Relaxed structures: amorphous SiO2/HfO2 with an oxide layer of 75% Pr and 25% Ta

Each slab has the added oxide between SiO2 below and HfO2 above. Learned potentials melted, quenched and relaxed it. DFT then relaxed only its middle, for up to 12 steps.

A slab (Hf24O110Pr6Si24Ta2), relaxed in r2SCAN:
166
Lattice="10.5 0 0 0 10.5 0 0 0 30" pbc="T T F"
O 3.696 0.195 5.464
O 1.957 2.213 5.502
O 0.95 10.071 5.551
O 6.264 9.827 5.664
O 7.103 7.134 5.837
O 8.821 9.131 5.847
Si 2.177 0.62 5.924
O 6.562 4.452 5.932
O 9.173 5.46 5.928
O 1.336 4.87 6.018
O 0.394 7.495 6.179
Si 5.102 0.3 6.32
O 3.919 3.954 6.277
Si 7.304 8.705 6.292
Si 10.387 9.056 6.335
O 5.554 1.892 6.44
Si 2.313 3.588 6.368
Si 7.601 5.665 6.374
Si 0.138 5.901 6.529
Si 5.445 3.518 6.734
O 2.238 0.575 7.532
O 4.855 10.169 7.805
O 2.057 3.175 7.915
O 6.982 8.707 7.906
O 10.259 9.547 7.878
O 7.612 5.646 7.997
O 0.058 5.784 8.143
O 5.776 3.847 8.324
Si 1.889 1.726 8.6
O 4.657 7.613 8.71
Si 5.565 8.991 8.67
O 0.335 1.472 8.996
Si 6.919 4.729 9.128
Si 10.296 10.442 9.206
O 1.978 7.125 9.327
Si 0.678 6.15 9.599
O 8.816 0.027 9.82
O 2.948 1.585 9.782
Si 3.544 7.082 9.813
O 7.86 3.814 10.041
O 6.17 5.798 10.13
O 5.775 9.718 10.104
O 3.688 5.511 10.277
O 0.821 9.768 10.289
O 1.206 4.827 10.452
O 10.076 6.835 10.591
O 3.711 8.054 11.112
Si 2.619 4.804 11.274
Si 3.139 1.704 11.352
Si 8.56 10.112 11.359
O 8.274 8.537 11.467
Si 5.743 10.488 11.52
O 4.666 1.221 11.703
Si 6.318 5.649 11.728
O 7.273 0.527 11.793
O 3.047 3.285 11.782
Si 9.031 7.129 11.805
O 7.929 5.935 11.942
Si 0.918 10.116 11.878
O 2.001 0.826 12.104
O 9.868 0.068 12.229
Pr 8.261 3.251 12.309
O 6.068 4.223 12.41
O 5.506 6.783 12.534
Si 4.535 8.052 12.518
O 2.6 5.761 12.575
O 5.427 9.396 12.635
O 1.334 8.793 12.682
O 9.553 7.207 13.317
O 3.597 8.135 13.814
O 6.972 2.195 14.001
O 1.246 4.318 14.128
O 8.911 4.576 14.121
Si 2.037 8.455 14.124
O 9.64 2.125 14.161
Pr 4.797 2.965 14.203
Si 2.317 5.501 14.174
Ta 8.637 6.314 14.85
O 1.642 6.941 14.782
O 3.715 5.099 14.877
O 4.129 1.041 15.103
O 1.722 9.653 15.092
Ta 8.229 1.497 15.267
O 6.908 6.613 15.424
Hf 0 3.69 15.532
O 9.292 10.406 15.716
O 6.854 0.245 15.917
O 9.433 7.715 15.94
O 1.07 2.098 16.261
O 9.53 5.383 16.316
Hf 0.563 0.114 16.458
O 8.715 2.689 16.622
O 5.453 2.986 16.604
Hf 5.088 0.805 16.719
Pr 4.996 5.46 16.829
O 1.318 4.868 16.855
Hf 0.512 6.759 16.926
Pr 7.597 8.75 17.088
O 5.203 9.299 17.394
O 0.827 8.894 17.485
O 10.343 0.945 18.333
O 3.535 6.63 18.346
O 3.929 1.385 18.386
O 6.374 6.886 18.371
O 6.848 1.337 18.508
Pr 1.782 2.849 18.465
O 3.867 4.096 18.477
O 10.406 6.86 18.745
Hf 8.829 2.368 18.75
O 7.249 4.023 18.94
Hf 5.471 2.949 19.044
Hf 4.605 8.219 18.979
O 10.054 3.828 19.135
O 8.309 9.396 19.262
O 2.861 9.248 19.451
Pr 0.373 9.194 19.71
Hf 3.463 5.456 20.108
Hf 6.858 5.732 20.061
Hf 7.082 0.149 20.182
Hf 3.592 0.421 20.2
O 1.824 4.366 20.223
Hf 0.112 5.509 20.206
O 5.36 9.629 20.224
O 1.914 1.408 20.497
O 5.268 4.421 20.453
O 8.536 1.596 20.584
O 5.291 1.665 20.64
O 8.693 6.386 20.634
O 5.115 6.92 20.609
O 1.689 6.865 20.664
O 3.479 0.315 22.276
O 6.984 0.316 22.276
O 10.482 0.315 22.277
O 3.487 5.566 22.276
O 6.989 5.565 22.273
O 10.484 5.564 22.275
O 3.488 2.843 22.477
O 6.99 2.844 22.474
O 10.487 2.843 22.475
O 3.487 8.094 22.471
O 6.985 8.093 22.468
O 10.487 8.093 22.471
Hf 1.736 1.731 22.762
Hf 5.239 1.733 22.761
Hf 8.737 1.731 22.763
Hf 1.737 6.982 22.758
Hf 5.236 6.982 22.756
Hf 8.736 6.981 22.756
Hf 3.488 4.317 23.863
Hf 6.99 4.32 23.861
Hf 10.487 4.317 23.863
Hf 3.485 9.569 23.861
Hf 6.985 9.566 23.86
Hf 10.485 9.568 23.861
O 1.734 0.363 24.235
O 5.233 0.364 24.233
O 8.735 0.364 24.237
O 1.738 5.612 24.231
O 5.239 5.613 24.23
O 8.736 5.616 24.234
O 1.736 3.171 24.29
O 5.24 3.173 24.287
O 8.738 3.174 24.287
O 1.736 8.422 24.283
O 5.236 8.421 24.284
O 8.734 8.423 24.28

A slab (Hf24O110Pr6Si24Ta2), relaxed in r2SCAN:
166
Lattice="10.5 0 0 0 10.5 0 0 0 30" pbc="T T F"
O 8.274 3.358 5.441
O 6.327 1.685 5.523
O 5.627 4.313 5.757
O 10.084 5.055 5.851
O 4.597 10.316 5.883
O 1.891 0.118 5.982
Si 6.782 3.162 6.013
O 0.167 2.249 6.156
Si 9.652 3.538 6.297
O 1.067 7.062 6.303
O 9.02 7.674 6.323
O 9.786 10.264 6.282
O 7.184 9.766 6.385
Si 5.993 0.391 6.451
O 3.271 8.268 6.523
O 3.303 5.57 6.598
Si 3.222 9.884 6.603
Si 0.534 0.724 6.685
Si 10.114 6.482 6.661
Si 8.67 9.215 6.813
Si 4.653 4.762 7.022
Si 2.508 6.942 7.015
O 6.888 3.154 7.641
O 4.352 3.371 7.859
O 9.363 3.619 7.881
O 5.704 0.952 7.974
O 5.41 5.811 7.988
O 3.261 10.345 8.155
O 0.81 0.624 8.315
O 9.987 6.098 8.253
Si 5.638 2.513 8.448
O 8.748 9.251 8.435
O 2.224 7.022 8.607
Si 9.175 4.836 8.919
O 6.569 7.898 8.933
Si 2.168 0.381 9.204
O 7.698 5.417 9.183
Si 6.348 6.304 9.188
O 2.429 1.909 9.74
O 1.635 4.709 9.665
Si 7.621 8.919 9.667
Pr 8.267 1.739 9.81
O 6.182 2.595 9.936
Si 1.89 6.309 10.021
O 7.178 10.365 10.112
O 2.021 9.711 10.236
Si 2.313 3.378 10.435
O 9.401 4.063 10.37
O 5.619 5.995 10.571
O 3.857 3.855 10.67
O 0.836 7.338 10.708
O 3.108 6.274 11.14
O 7.954 8.119 11.072
Si 4.382 5.258 11.25
Si 1.221 8.827 11.338
O 10.372 9.711 11.55
O 1.472 3.27 11.792
O 9.491 1.67 11.949
Hf 9.257 3.756 12.51
Si 7.681 8.566 12.629
O 2.152 8.75 12.589
Si 9.714 0.191 12.662
O 7.449 4.576 12.655
O 4.794 5.102 12.797
O 8.261 10.063 12.91
O 6.12 8.889 13.091
O 0.081 4.876 13.259
O 3.366 2.744 13.621
Ta 1.919 3.889 13.638
Si 6.193 4.824 13.612
O 8.315 7.474 13.627
O 0.003 0.12 14.081
Pr 3.371 7.71 14.101
O 8.494 2.516 14.268
O 6.306 0.873 14.576
O 5.978 3.484 14.582
O 2.514 5.43 14.609
Si 6.053 9.69 14.572
O 6.129 6.064 14.661
O 0.92 3.061 14.89
O 4.477 9.676 14.909
Si 7.054 2.289 14.967
O 1.347 8.289 15.138
Si 0.833 9.777 15.332
Pr 3.813 1.451 15.369
O 8.683 5.277 15.39
Ta 7.917 6.959 15.511
O 7.026 8.894 15.555
O 1.874 0.456 15.696
Pr 9.956 1.765 16.143
Pr 0.435 5.555 16.089
O 3.72 7.326 16.449
O 9.448 7.461 16.507
O 7.215 2.303 16.583
Pr 4.826 5.318 16.585
O 10.278 9.916 16.586
O 3.499 3.321 16.837
O 6.802 6.702 17.163
O 0.435 3.536 17.423
O 1.297 6.928 17.926
Hf 10.35 8.404 18.133
Hf 3.141 7.84 18.189
O 9.008 1.593 18.474
O 5.486 3.928 18.461
O 1.732 9.396 18.47
O 8.462 9.405 18.465
Hf 7.164 2.718 18.633
O 8.59 4.1 18.628
O 4.593 1.183 18.702
Hf 3.54 2.792 18.723
Hf 7.086 7.939 18.741
O 5.18 8.821 18.651
O 4.054 6.21 18.907
O 1.833 1.839 19.16
Hf 10.452 2.875 19.217
O 9.091 7.014 19.158
O 6.898 1.203 19.94
Hf 5.237 10.293 20.03
Hf 1.52 0.03 20.135
Hf 8.672 0.135 20.069
Hf 5.201 5.124 20.149
O 6.735 6.478 20.084
Hf 8.575 5.388 20.151
O 10.398 9.249 20.345
O 10.347 1.261 20.541
O 3.648 3.807 20.486
O 6.936 3.948 20.575
O 10.279 4.253 20.598
O 6.968 9.23 20.57
O 3.374 9.589 20.57
O 1.652 5.213 22.23
O 5.154 5.217 22.232
O 8.645 5.217 22.233
O 1.652 10.462 22.226
O 5.153 10.465 22.227
O 8.644 10.466 22.227
O 1.656 2.686 22.421
O 5.157 2.689 22.427
O 8.655 2.69 22.425
O 1.655 7.936 22.423
O 5.155 7.938 22.427
O 8.654 7.939 22.425
Hf 3.406 3.802 22.713
Hf 6.905 3.807 22.716
Hf 10.406 3.802 22.713
Hf 3.407 9.051 22.71
Hf 6.904 9.056 22.713
Hf 10.405 9.05 22.709
Hf 1.655 1.214 23.809
Hf 5.156 1.216 23.812
Hf 8.654 1.217 23.811
Hf 1.655 6.465 23.813
Hf 5.156 6.466 23.817
Hf 8.654 6.467 23.816
O 3.405 2.361 24.239
O 6.906 2.364 24.239
O 10.407 2.362 24.238
O 3.405 5.171 24.186
O 6.903 5.173 24.194
O 10.404 5.171 24.184
O 3.404 7.613 24.24
O 6.906 7.615 24.241
O 10.406 7.613 24.239
O 3.404 10.42 24.181
O 6.903 10.422 24.189
O 10.403 10.421 24.178

A slab (Hf24O110Pr6Si24Ta2), relaxed in r2SCAN:
166
Lattice="10.5 0 0 0 10.5 0 0 0 30" pbc="T T F"
O 10.432 10.447 5.274
O 2.629 0.649 5.374
O 0.204 5.222 5.372
O 7.85 9.579 5.397
O 2.8 4.302 5.491
O 0.784 2.546 5.552
O 5.471 4.987 5.603
O 8.093 5.905 5.563
O 9.876 7.841 5.725
O 6.049 7.687 5.756
O 5.212 10.276 5.771
Si 1.084 0.961 5.855
Si 1.238 4.073 5.953
Si 9.383 9.387 5.967
O 4.524 2.376 6.087
Si 6.55 6.152 6.07
Si 9.622 6.257 6.072
Si 4.026 0.804 6.243
Si 4.257 4.004 6.186
Si 6.425 9.243 6.155
O 1.032 0.646 7.443
O 1.184 4.244 7.565
O 9.28 9.691 7.572
O 4.113 4.438 7.744
O 6.723 6.075 7.664
O 9.85 6.064 7.691
O 3.598 0.367 7.776
O 6.734 9.429 7.757
Si 8.024 10.09 8.52
Si 2.177 0.593 8.565
O 7.815 1.216 8.611
Si 0.467 5.274 8.585
O 5.628 2.714 8.89
O 3.289 8.07 9.048
O 2.196 2.147 9.114
Si 4.822 4.078 9.14
Si 6.749 6.331 9.276
O 1.542 6.112 9.396
O 10.249 4.227 9.62
Si 6.689 1.784 9.658
O 5.974 7.709 9.665
O 5.809 5.14 9.846
O 1.882 10.193 9.825
O 8.171 9.408 9.957
Si 4.519 8.122 10.143
O 8.101 6.295 10.156
Si 2.372 7.227 10.152
O 5.798 0.602 10.274
O 3.688 3.998 10.293
Si 2.667 2.762 10.503
O 7.36 2.547 10.891
O 3.785 6.833 10.96
O 1.458 8.061 11.148
O 4.314 9.379 11.096
Si 10.432 3.978 11.211
O 3.533 1.627 11.264
Si 1.377 9.689 11.312
O 10.311 10.014 11.286
Si 4.685 0.422 11.45
O 1.483 3.386 11.442
Si 8.819 9.501 11.44
O 10.03 5.447 11.816
Si 8.592 6.321 11.754
O 9.616 2.768 11.929
O 8.777 7.972 12.081
O 8.158 0.307 12.201
Si 8.172 1.978 12.197
O 2.074 10.371 12.543
O 7.665 5.536 12.786
O 5.084 0.631 12.945
Pr 4.789 5.547 12.856
O 2.6 5.868 13.36
O 5.963 7.629 13.459
O 7.611 2.473 13.582
Pr 2.516 1.822 13.724
O 4.106 3.565 14.036
Pr 8.805 4.192 14.733
Si 1.775 6.146 14.695
O 0.171 5.681 14.76
O 0.004 10.014 14.949
Pr 5.993 0.625 15.002
O 0.42 2.384 14.987
O 1.661 7.729 15.07
O 5.203 5.848 15.254
Ta 6.144 7.591 15.257
O 3.509 0.955 15.494
Pr 9.778 7.821 15.631
O 4.841 8.902 15.647
O 7.477 9.005 15.738
O 7.778 6.247 15.779
O 6.022 2.727 15.942
Hf 4.546 4.089 15.874
Ta 10.115 0.972 15.96
O 8.396 1.768 16.012
O 2.56 5.379 15.986
Pr 2.713 9.41 16.37
O 0.905 0.89 17.427
O 8.661 4.16 17.369
O 9.236 10.215 17.433
Hf 7.257 2.577 17.579
O 3.659 3.506 17.601
O 0.66 7.295 17.559
O 6.398 0.555 17.694
O 6.056 4.452 17.68
O 6.163 7.511 17.666
O 8.684 7.619 17.832
Hf 2.099 5.926 17.925
Hf 7.552 5.865 17.914
O 1.091 3.965 17.98
O 3.279 7.73 17.975
Hf 7.436 9.295 17.965
O 3.448 0.399 18.249
Hf 2.329 2.162 18.286
O 8.928 2.142 18.939
Hf 10.012 0.365 19.23
Hf 9.994 3.912 19.163
O 3.644 5.655 19.246
Hf 4.804 7.374 19.177
Hf 10.1 7.518 19.277
Hf 4.999 0.778 19.359
O 6.175 2.44 19.357
Hf 4.841 4.031 19.354
O 8.924 5.678 19.426
O 5.8 9.329 19.63
O 0.879 2.085 19.75
O 0.924 5.91 19.693
O 0.739 9.238 19.734
O 8.541 9.452 19.692
O 6.242 5.856 19.792
O 3.63 2.366 19.858
O 4.856 7.615 21.222
O 10.229 4 21.299
O 10.179 0.478 21.416
O 4.947 4.227 21.384
O 10.192 7.468 21.428
O 5.028 0.573 21.52
O 2.294 4.077 21.522
O 2.216 7.539 21.463
O 2.233 0.421 21.608
Hf 1.393 2.284 21.75
O 7.488 3.777 21.812
Hf 1.187 5.739 21.768
Hf 1.105 9.235 21.832
Hf 6.22 9.234 21.756
Hf 6.429 5.604 21.939
O 7.464 7.629 21.983
O 7.539 0.145 22.408
Hf 6.341 2.082 22.898
Hf 3.703 7.512 22.877
Hf 9.067 3.963 22.996
Hf 3.823 4.213 23.031
Hf 9.126 7.304 23.034
Hf 3.755 0.326 23.13
Hf 9.3 0.625 23.129
O 2.98 2.289 23.2
O 0.064 2.288 23.275
O 10.373 5.715 23.338
O 5.052 6.041 23.313
O 4.999 9.048 23.326
O 2.56 5.83 23.366
O 2.449 9.172 23.439
O 7.933 5.655 23.457
O 9.972 9.2 23.482
O 8.151 2.235 23.838
O 5.512 3.568 23.817
O 5.281 1.016 24.137

A slab (Hf24O110Pr6Si24Ta2), relaxed in r2SCAN:
166
Lattice="10.5 0 0 0 10.5 0 0 0 30" pbc="T T F"
O 8.019 7.15 5.438
O 6.321 9.27 5.543
O 5.318 6.712 5.689
O 4.869 4.063 5.83
O 8.17 0.663 5.893
Si 6.573 7.713 6.016
O 5.598 1.404 6.065
O 0.346 6.641 6.085
O 3.066 2.214 6.243
Si 6.651 0.181 6.33
O 2.818 5.676 6.336
Si 4.449 5.534 6.43
O 0.367 1.914 6.481
Si 9.285 6.987 6.476
Si 4.62 2.615 6.563
O 8.524 3.012 6.662
Si 9.27 1.555 6.758
O 1.88 10.378 6.808
Si 1.857 1.486 7.04
Si 1.638 6.504 7.087
O 9.398 8.479 7.129
O 8.886 5.684 7.359
O 2.342 7.92 7.407
O 6.735 7.722 7.636
Si 8.494 4.187 7.775
O 6.513 10.289 7.928
O 4.791 5.529 8.026
Si 1.972 9.331 8.042
O 9.37 0.597 8.081
O 4.869 2.918 8.164
Si 9.541 9.507 8.385
O 7.057 4.287 8.475
O 2.27 1.735 8.628
O 1.124 5.967 8.553
Si 6.81 8.898 8.745
O 9.59 3.572 8.803
Si 5.484 4.293 8.82
O 0.569 9.319 8.878
O 3.149 9.835 9.034
O 8.332 9.003 9.406
Si 2.999 0.803 9.78
O 5.703 8.742 9.86
Si 9.393 3.035 10.308
O 5.373 4.429 10.423
O 4.315 1.325 10.45
O 7.869 2.504 10.534
O 3.368 7.414 10.638
O 10.421 1.849 10.658
Pr 1.163 6.699 10.671
Si 4.816 7.94 10.936
O 2.049 0.514 11.152
O 9.736 4.361 11.192
O 5.939 6.813 11.403
Si 0.495 0.662 11.609
O 10.16 9.796 11.557
Si 5.833 5.226 11.749
O 7.016 0.25 11.848
Si 7.303 1.818 11.903
O 9.409 6.792 11.933
O 4.865 8.939 12.266
O 7.352 4.979 12.36
Si 9.04 5.272 12.357
Pr 8.247 8.885 12.425
O 1.997 5.904 12.641
Pr 4.317 1.07 12.704
O 6.099 2.573 12.679
O 4.646 5.031 12.841
O 8.548 2.146 12.934
O 0.437 1.158 13.191
Si 3.327 5.754 13.487
O 9.49 4.759 13.796
Si 4.881 8.488 13.843
Si 9.493 1.275 13.909
O 3.89 7.216 14.054
O 3.229 2.331 14.154
O 8.784 10.359 14.287
O 6.386 8.092 14.382
O 4.34 9.799 14.56
Pr 7.423 3.797 14.698
O 2.882 5.125 14.908
O 8.594 6.712 15.182
O 9.297 2.137 15.284
Pr 0.51 6.096 15.346
O 6.048 5.548 15.528
O 0.875 8.434 15.58
Si 3.091 2.542 15.701
O 6.573 1.841 15.978
Ta 7.101 7.21 16.045
Hf 8 0.464 16.316
O 1.623 2.986 16.261
O 4.268 3.506 16.323
Hf 4.198 5.593 16.383
O 3.518 1.195 16.51
O 7.982 8.971 16.546
Pr 3.166 9.262 16.576
O 9.373 4.298 16.706
O 2.636 6.817 16.922
Hf 10.403 2.599 17.043
O 5.235 7.411 16.994
O 9.836 0.584 17.104
Hf 10.215 8.927 17.116
O 10.178 6.941 17.465
Hf 5.289 1.584 17.583
O 7.432 6.423 17.82
O 1.368 9.598 18.067
O 7.277 0.586 18.195
O 4.592 10.3 18.209
O 4.281 5.358 18.419
Hf 9.399 5.464 18.435
O 1.038 5.066 18.464
O 5.373 2.843 19.028
O 10.103 3.026 18.954
Hf 2.283 6.645 18.951
Ta 5.82 6.886 18.975
O 9.363 8.986 19.05
O 4.018 7.802 19.341
O 6.492 8.444 19.712
Hf 7.879 10.093 19.913
O 2.627 2.937 19.981
O 1.168 7.768 20.004
Hf 0.722 9.651 20.037
Hf 4.259 4.039 20.082
Hf 4.421 9.686 20.074
Hf 0.93 3.93 20.163
O 9.724 5.383 20.378
O 5.888 5.667 20.403
O 2.603 10.473 20.491
O 6.024 0.323 20.586
O 9.612 0.408 20.594
O 2.602 5.435 20.552
O 0.836 4.307 22.198
O 4.332 4.308 22.2
O 7.841 4.311 22.2
O 0.831 9.558 22.192
O 4.341 9.559 22.193
O 7.836 9.56 22.193
O 0.84 1.586 22.381
O 4.335 1.587 22.386
O 7.837 1.586 22.386
O 0.837 6.832 22.39
O 4.336 6.834 22.388
O 7.835 6.835 22.388
Hf 2.586 0.469 22.671
Hf 6.086 0.469 22.674
Hf 9.588 0.467 22.673
Hf 2.586 5.715 22.683
Hf 6.085 5.719 22.68
Hf 9.586 5.716 22.683
Hf 0.839 3.051 23.779
Hf 4.335 3.051 23.781
Hf 7.839 3.052 23.779
Hf 0.836 8.302 23.777
Hf 4.337 8.303 23.777
Hf 7.836 8.306 23.777
O 2.584 9.593 24.139
O 6.088 9.598 24.149
O 9.585 9.596 24.148
O 2.586 1.899 24.206
O 6.086 1.905 24.202
O 9.59 1.902 24.199
O 2.582 4.342 24.156
O 6.087 4.345 24.151
O 9.591 4.344 24.157
O 2.588 7.152 24.209
O 6.085 7.155 24.206
O 9.584 7.154 24.205

A slab (Hf24O110Pr6Si24Ta2), relaxed in r2SCAN:
166
Lattice="10.5 0 0 0 10.5 0 0 0 30" pbc="T T F"
O 5.676 0.878 5.36
O 5.989 3.707 5.492
O 4.788 8.552 5.576
O 7.83 5.786 5.768
O 5.156 6.067 6.123
Si 5.959 2.256 6.243
O -0.001 6.681 6.215
Si 5.198 10.013 6.179
Si 6.423 5.077 6.269
O 2.629 6.923 6.255
Si 4.192 7.309 6.482
O 2.158 2.069 6.637
O 1.403 4.589 6.632
Si 8.938 6.659 6.623
O 8.448 8.192 6.616
O 3.774 10.405 6.849
O 8.978 0.225 6.851
O 7.445 2.252 6.866
Si 1.363 6.176 6.955
O 10.113 2.678 7.158
O 6.44 9.789 7.201
O 4.737 2.256 7.343
Si 1.163 3.161 7.319
Si 3.377 1.341 7.433
Si 8.029 9.513 7.409
Si 8.837 1.728 7.463
O 6.666 4.734 7.863
O 8.926 6.031 8.133
O 4.245 7.67 8.08
O 1.363 6.406 8.583
O 6.693 7.176 8.704
Si 7.486 5.762 8.817
O 2.813 1.052 8.93
O 1.645 3.34 8.874
O 8.263 9.516 9.019
O 8.643 1.626 9.071
Si 5.213 7.354 9.32
Si 2.558 2.399 9.81
O 4.879 5.82 9.784
O 3.918 3.305 9.875
Si 8.773 0.254 10.029
Si 1.189 6.151 10.168
O 7.665 5.457 10.39
O 5.054 8.367 10.541
Si 4.014 4.753 10.556
O 0.939 7.658 10.635
O 10.12 10.04 10.646
O 0.033 5.146 10.795
O 2.542 5.442 10.85
O 8.822 7.817 11.046
O 1.896 2.205 11.251
O 8.085 0.901 11.388
Si 10.275 8.555 11.355
Si 7.894 6.611 11.551
O 4.644 4.403 12.028
O 6.501 7.027 12.2
Si 5.221 8.062 12.167
Si 9.933 4.733 12.256
O 4.175 1.796 12.423
O 9.273 3.228 12.403
Si 8.131 1.995 12.588
Si 2.532 1.645 12.667
O 6.678 2.748 12.678
O 8.758 5.811 12.687
O 3.9 7.314 12.755
Si 5.105 3.028 12.889
O 0.163 8.444 12.886
O 2.155 0.157 12.969
O 5.389 9.38 13.039
O 0.475 4.971 13.476
Pr 2.91 5.362 13.533
O 2.135 2.744 13.844
O 8.543 1.397 14.046
O 8.209 8.847 13.95
Pr 3.49 9.375 14.267
O 4.637 3.478 14.358
Pr 9.971 7.3 14.649
O 2.008 7.378 15.13
Pr 9.895 3.309 15.215
Ta 8.277 10.063 15.245
O 4.841 6.074 15.445
O 8.916 5.351 15.569
O 10.093 10.242 15.569
O 2.991 0.756 15.69
Hf 3.107 2.72 15.706
O 2.603 4.822 15.845
O 6.686 0.611 15.946
Ta 3.312 6.656 16.348
Pr 6.805 5.416 16.468
O 8.182 8.571 16.548
O 1.174 2.633 16.646
O 4.18 8.377 16.561
O 7.736 2.99 16.651
Si 6.467 1.938 16.807
O 5.001 2.716 16.797
Pr 1.25 0.161 17.138
O 3.242 6.694 18.228
O 6.356 6.974 18.263
O 6.526 1.71 18.45
O 9.906 1.739 18.467
O 2.894 1.75 18.484
O 9.806 9.518 18.534
O 6.424 4.306 18.594
O 9.924 4.321 18.582
Hf 8.053 8.485 18.6
O 2.925 9.569 18.587
O 6.321 9.554 18.593
O 2.915 4.21 18.695
Hf 4.575 8.368 18.693
Hf 1.161 3.028 18.845
Hf 4.573 3.002 18.959
Hf 8.283 2.996 18.959
O 8.393 6.795 19.728
O 1.135 6.713 19.933
Hf 6.398 5.743 20.036
Hf 2.859 0.325 20.14
Hf 9.946 0.281 20.11
Hf 2.871 5.734 20.075
Hf 6.404 0.373 20.153
O 1.137 1.572 20.221
Hf 10.027 5.646 20.155
O 4.663 6.882 20.227
O 4.702 1.575 20.32
O 8.156 1.564 20.352
O 4.731 4.337 20.538
O 8.093 9.514 20.519
O 4.659 9.553 20.546
O 1.161 4.246 20.58
O 8.146 4.321 20.557
O 1.148 9.661 20.656
O 2.912 0.21 22.228
O 6.411 0.214 22.229
O 9.904 0.215 22.229
O 2.913 5.46 22.227
O 6.41 5.463 22.227
O 9.904 5.464 22.228
O 2.916 2.935 22.419
O 6.416 2.937 22.425
O 9.916 2.939 22.425
O 2.917 8.185 22.421
O 6.417 8.188 22.425
O 9.915 8.189 22.425
Hf 1.166 4.051 22.712
Hf 4.666 4.052 22.712
Hf 8.165 4.054 22.714
Hf 1.167 9.301 22.712
Hf 4.667 9.302 22.713
Hf 8.165 9.305 22.716
Hf 2.916 1.465 23.812
Hf 6.416 1.467 23.815
Hf 9.915 1.468 23.814
Hf 2.917 6.714 23.81
Hf 6.416 6.715 23.814
Hf 9.915 6.718 23.813
O 1.163 0.172 24.182
O 4.666 0.172 24.184
O 8.161 0.175 24.189
O 1.169 2.613 24.238
O 4.664 2.614 24.239
O 8.167 2.617 24.24
O 1.163 5.422 24.18
O 4.666 5.421 24.183
O 8.161 5.424 24.186
O 1.168 7.863 24.238
O 4.665 7.863 24.239
O 8.167 7.866 24.241
